Relaxed surfaces of Ga4Co3 (I-4m2)

Miller indices refer to the conventional cell with roughly a = 2.9 Å, c = 43.0 Å. A slab's termination, or an adsorbate's site, needn't be the most stable one. Unless it was free, the lattice is the bulk crystal's, which may come from another functional.

A (001) slab with H added as an adsorbate (24 Co, 32 Ga and 1 H atoms), relaxed in RPBE with the first 44 atoms held:
57
Lattice="-5.7843 0 0 -2.8921 -5.7329 0 0 0 34.1808" pbc="T T F"
Ga -5.784 -5.357 5.783
Ga -2.892 -5.357 5.783
Ga -5.784 -2.49 5.783
Ga -2.892 -2.49 5.783
Ga -7.23 -4.271 8.076
Ga -4.338 -4.271 8.076
Ga -4.338 -1.405 8.076
Ga -1.446 -1.405 8.076
Co -5.784 -5.723 9.615
Co -2.892 -5.723 9.615
Co -5.784 -2.856 9.615
Co -2.892 -2.856 9.615
Ga -7.23 -4.289 11.097
Ga -4.338 -4.289 11.097
Ga -4.338 -1.423 11.097
Ga -1.446 -1.423 11.097
Co -5.784 -5.723 12.587
Co -2.892 -5.723 12.587
Co -5.784 -2.856 12.587
Co -2.892 -2.856 12.587
Ga -7.23 -4.29 14.063
Ga -4.338 -4.29 14.063
Ga -4.338 -1.423 14.063
Ga -1.446 -1.423 14.063
Co -5.784 -5.723 15.541
Co -2.892 -5.723 15.541
Co -5.784 -2.857 15.541
Co -2.892 -2.857 15.541
Ga -7.23 -4.29 17.02
Ga -4.338 -4.29 17.02
Ga -4.338 -1.424 17.02
Ga -1.446 -1.424 17.02
Co -5.784 -5.723 18.498
Co -2.892 -5.723 18.498
Co -5.784 -2.857 18.498
Co -2.892 -2.857 18.498
Ga -7.23 -4.29 19.977
Ga -4.338 -4.29 19.977
Ga -4.338 -1.424 19.977
Ga -1.446 -1.424 19.977
Co -5.784 -5.724 21.451
Co -2.892 -5.724 21.451
Co -5.784 -2.857 21.451
Co -2.892 -2.857 21.451
Ga -7.23 -4.291 22.922
Ga -4.338 -4.291 22.936
Ga -4.338 -1.445 22.947
Ga -1.446 -1.402 22.947
Co -8.627 -5.694 24.466
Co -5.834 -5.694 24.466
Co -5.834 -2.886 24.463
Co -2.842 -2.886 24.463
Ga -4.338 -4.289 25.811
Ga -4.338 -1.477 25.838
Ga -1.446 -1.372 25.836
Ga -7.23 -4.29 26.097
H -7.23 -4.289 27.673

A (001) slab (24 Co and 32 Ga atoms), relaxed in RPBE with the first 44 atoms held:
56
Lattice="-5.7843 0 0 -2.8921 -5.7329 0 0 0 34.1808" pbc="T T F"
Ga -5.784 -5.357 5.783
Ga -2.892 -5.357 5.783
Ga -5.784 -2.49 5.783
Ga -2.892 -2.49 5.783
Ga -7.23 -4.271 8.076
Ga -4.338 -4.271 8.076
Ga -4.338 -1.405 8.076
Ga -1.446 -1.405 8.076
Co -5.784 -5.723 9.615
Co -2.892 -5.723 9.615
Co -5.784 -2.856 9.615
Co -2.892 -2.856 9.615
Ga -7.23 -4.289 11.097
Ga -4.338 -4.289 11.097
Ga -4.338 -1.423 11.097
Ga -1.446 -1.423 11.097
Co -5.784 -5.723 12.587
Co -2.892 -5.723 12.587
Co -5.784 -2.856 12.587
Co -2.892 -2.856 12.587
Ga -7.23 -4.29 14.063
Ga -4.338 -4.29 14.063
Ga -4.338 -1.423 14.063
Ga -1.446 -1.423 14.063
Co -5.784 -5.723 15.541
Co -2.892 -5.723 15.541
Co -5.784 -2.857 15.541
Co -2.892 -2.857 15.541
Ga -7.23 -4.29 17.02
Ga -4.338 -4.29 17.02
Ga -4.338 -1.424 17.02
Ga -1.446 -1.424 17.02
Co -5.784 -5.723 18.498
Co -2.892 -5.723 18.498
Co -5.784 -2.857 18.498
Co -2.892 -2.857 18.498
Ga -7.23 -4.29 19.977
Ga -4.338 -4.29 19.977
Ga -4.338 -1.424 19.977
Ga -1.446 -1.424 19.977
Co -5.784 -5.724 21.451
Co -2.892 -5.724 21.451
Co -5.784 -2.857 21.451
Co -2.892 -2.857 21.451
Ga -4.338 -1.422 22.949
Ga -1.446 -1.425 22.949
Ga -7.23 -4.291 22.956
Ga -4.338 -4.291 22.951
Co -5.784 -5.722 24.466
Co -2.893 -5.722 24.466
Co -5.784 -2.859 24.462
Co -2.893 -2.859 24.462
Ga -4.338 -4.29 25.943
Ga -4.338 -1.421 25.921
Ga -1.446 -1.429 25.92
Ga -7.23 -4.29 25.962
